Relaxed structures: P63/mmc Hf(0001) on I-42m Cu2CdSiTe4(103)

8 cells of Hf(0001) on 1 of Cu2CdSiTe4(103), with [11-20] along [010]; the film is strained by −1.1% and −3.9% in the plane and +0.9% along its normal. The learned potential PET-MAD placed the film on the substrate, for up to three pairs of terminations. DFT then relaxed up to 6 Å on each side of the interface, with the rest of the substrate held and the rest of the film rigid, and the same atoms of each slab alone.

The interface (Cd7Cu14Hf40Si7Te28), relaxed in r2SCAN+rVV10:
96
Lattice="6.1193 0 0 -3.0596 10.9083 0 0 0 48" pbc="T T F"
Te 1.325 1.288 7.038
Te -1.546 8.078 7.835
Si -2.596 10.256 8.159
Te 4.889 4.119 8.666
Cd 3.125 1.987 9.13
Cu 3.477 6.166 9.05
Te 1.569 10.469 9.67
Cu -0.15 8.532 9.949
Te 1.353 6.479 10.314
Si 0.002 4.386 10.837
Te 1.43 2.363 11.403
Cu -0.011 0.261 11.658
Te -1.43 9.24 12.065
Cd 3.06 6.979 12.496
Te 4.714 4.727 12.941
Cu 3.06 2.813 13.323
Te 4.465 0.688 13.57
Si 0 9.554 14.15
Te 1.405 7.512 14.729
Cu 0 5.387 14.976
Te 1.655 3.472 15.358
Cd 0 1.22 15.803
Te -1.405 9.876 16.247
Cu 3.06 7.962 16.629
Te 4.465 5.837 16.876
Si 3.06 3.795 17.456
Te 4.465 1.753 18.036
Cu 0 10.536 18.282
Te 1.655 8.621 18.664
Cd 0 6.369 19.109
Te 1.655 4.117 19.554
Cu 0 2.202 19.936
Te 1.405 0.077 20.183
Si 3.06 8.944 20.762
Te -1.655 6.902 21.342
Cu 3.06 4.777 21.589
Te 4.714 2.862 21.971
Cd 3.06 0.61 22.416
Te 1.655 9.266 22.86
Cu 0 7.351 23.242
Te 1.405 5.227 23.489
Si 0 3.185 24.069
Te 1.393 1.132 24.648
Cu 3.267 9.753 24.776
Te -1.209 7.957 25.37
Cd 3.083 5.958 25.611
Cu 3.262 1.637 26.332
Te 4.806 3.682 26.258
Te 1.27 10.202 26.491
Te 1.614 6.118 28.232
Cd 5.182 1.223 28.413
Te 2.008 2.17 28.562
Cu -0.031 3.965 28.621
Te -2.048 8.899 28.627
Cu 4.363 5.888 28.838
Si 0.517 9.465 28.814
Hf 0.283 7.339 30.584
Hf 1.957 4.537 30.652
Hf 3.582 1.912 30.925
Hf 3.374 7.232 30.905
Hf 2.006 10.121 30.872
Hf 0.389 1.967 30.962
Hf -1.042 10.223 30.978
Hf -1.178 4.575 31.062
Hf 1.984 2.916 33.307
Hf 0.483 5.639 33.265
Hf -1.118 8.259 33.289
Hf 1.889 8.336 33.274
Hf 0.421 0.135 33.419
Hf 3.51 0.162 33.438
Hf 3.449 5.575 33.423
Hf 5.03 2.836 33.48
Hf 0.418 1.898 35.958
Hf 3.478 1.898 35.958
Hf -1.112 4.625 35.958
Hf 1.948 4.625 35.958
Hf 0.418 7.352 35.958
Hf 3.478 7.352 35.958
Hf -1.112 10.079 35.958
Hf 1.948 10.079 35.958
Hf 0.418 0.141 38.536
Hf 3.477 0.141 38.536
Hf 1.947 2.868 38.536
Hf 5.007 2.868 38.536
Hf 0.417 5.595 38.536
Hf 3.477 5.595 38.536
Hf -1.112 8.322 38.536
Hf 1.947 8.322 38.536
Hf 0.415 1.918 40.99
Hf 3.474 1.918 40.99
Hf -1.115 4.645 40.99
Hf 1.945 4.645 40.99
Hf 0.415 7.372 40.99
Hf 3.474 7.372 40.99
Hf -1.115 10.099 40.99
Hf 1.945 10.099 40.99

The strained slab of P63/mmc Hf(0001) alone (Hf40), relaxed in r2SCAN+rVV10:
40
Lattice="6.1193 0 0 -3.0596 10.9083 0 0 0 24" pbc="T T F"
Hf 0.416 1.898 6.991
Hf 3.476 1.898 6.991
Hf -1.114 4.625 6.991
Hf 1.946 4.625 6.991
Hf 0.416 7.352 6.991
Hf 3.476 7.352 6.991
Hf -1.114 10.079 6.991
Hf 1.946 10.079 6.991
Hf 0.417 0.127 9.384
Hf 3.477 0.127 9.384
Hf 1.947 2.854 9.384
Hf 5.007 2.854 9.384
Hf 0.417 5.581 9.384
Hf 3.477 5.581 9.384
Hf -1.113 8.308 9.384
Hf 1.947 8.308 9.384
Hf 0.414 1.879 11.997
Hf 3.474 1.879 11.997
Hf -1.115 4.606 11.997
Hf 1.944 4.606 11.997
Hf 0.414 7.334 11.997
Hf 3.474 7.334 11.997
Hf -1.115 10.061 11.997
Hf 1.944 10.061 11.997
Hf 0.414 0.123 14.575
Hf 3.474 0.123 14.575
Hf 1.944 2.85 14.575
Hf 5.003 2.85 14.575
Hf 0.414 5.577 14.575
Hf 3.474 5.577 14.575
Hf -1.116 8.304 14.575
Hf 1.944 8.304 14.575
Hf 0.411 1.9 17.029
Hf 3.471 1.9 17.029
Hf -1.119 4.627 17.029
Hf 1.941 4.627 17.029
Hf 0.411 7.354 17.029
Hf 3.471 7.354 17.029
Hf -1.119 10.081 17.029
Hf 1.941 10.081 17.029

The interface (Cd7Cu14Hf40Si7Te28), relaxed in r2SCAN+rVV10:
96
Lattice="6.1193 0 0 -3.0596 10.9083 0 0 0 48" pbc="T T F"
Te 1.864 9.745 6.967
Te 2.077 5.225 7.376
Cu 3.164 0.31 7.761
Cd 0.611 7.434 8.096
Te 1.204 1.507 8.542
Cu 0.483 4.099 8.84
Si 3.13 10.191 9.095
Cu 2.776 5.985 9.712
Te -1.685 8.062 9.658
Te 4.625 4.168 10.348
Cd 3.063 1.815 10.693
Te 1.655 10.467 11.175
Cu -0.02 8.546 11.54
Te 1.409 6.438 11.839
Si 0 4.405 12.39
Te 1.405 2.363 12.97
Cu 0 0.238 13.217
Te -1.405 9.231 13.598
Cd 3.06 6.979 14.043
Te 4.714 4.727 14.488
Cu 3.06 2.813 14.87
Te 4.465 0.688 15.117
Si 0 9.554 15.696
Te 1.405 7.512 16.276
Cu 0 5.387 16.523
Te 1.655 3.472 16.905
Cd 0 1.22 17.349
Te -1.405 9.876 17.794
Cu 3.06 7.962 18.176
Te 4.465 5.837 18.423
Si 3.06 3.795 19.003
Te 4.465 1.753 19.582
Cu 0 10.536 19.829
Te 1.655 8.621 20.211
Cd 0 6.369 20.656
Te 1.655 4.117 21.101
Cu 0 2.202 21.483
Te 1.405 0.077 21.729
Si 3.06 8.944 22.309
Te -1.655 6.902 22.889
Cu 3.06 4.777 23.136
Te 4.714 2.862 23.517
Cd 2.864 0.767 24.098
Te 1.549 9.383 24.344
Cu 0.124 7.319 24.748
Te 1.535 5.2 25.079
Si -0.261 3.473 25.713
Cu 3.063 9.954 26.317
Te 1.143 1.349 26.425
Te -1.554 7.843 26.657
Cd 3.929 4.996 26.756
Te 1.577 9.469 28.584
Cu 0.765 0.148 28.715
Te 3.769 2.764 28.714
Te 0.783 5.603 28.724
Si -1.263 8.884 28.945
Hf 4.84 1.422 30.916
Hf 1.694 1.582 30.889
Hf 2.979 4.411 30.878
Hf -1.399 6.978 30.938
Hf 1.682 7.149 30.876
Hf -0.061 4.189 30.975
Hf 0.144 9.829 31.023
Hf 3.257 9.764 30.995
Hf 3.214 2.555 33.322
Hf 0.145 2.519 33.441
Hf -1.473 5.261 33.433
Hf 1.571 5.299 33.363
Hf 0.084 8.005 33.423
Hf 3.177 7.98 33.414
Hf 1.661 10.728 33.491
Hf -1.399 10.769 33.472
Hf 1.637 1.585 36.015
Hf 4.696 1.585 36.015
Hf 0.107 4.312 36.015
Hf 3.166 4.312 36.015
Hf -1.423 7.039 36.015
Hf 1.637 7.039 36.015
Hf 0.107 9.766 36.015
Hf 3.166 9.766 36.015
Hf 0.106 2.555 38.594
Hf 3.166 2.555 38.594
Hf -1.424 5.282 38.594
Hf 1.636 5.282 38.594
Hf 0.106 8.01 38.594
Hf 3.166 8.01 38.594
Hf -1.424 10.737 38.594
Hf 1.636 10.737 38.594
Hf 1.633 1.605 41.047
Hf 4.693 1.605 41.047
Hf 0.103 4.332 41.047
Hf 3.163 4.332 41.047
Hf -1.427 7.059 41.047
Hf 1.633 7.059 41.047
Hf 0.103 9.786 41.047
Hf 3.163 9.786 41.047
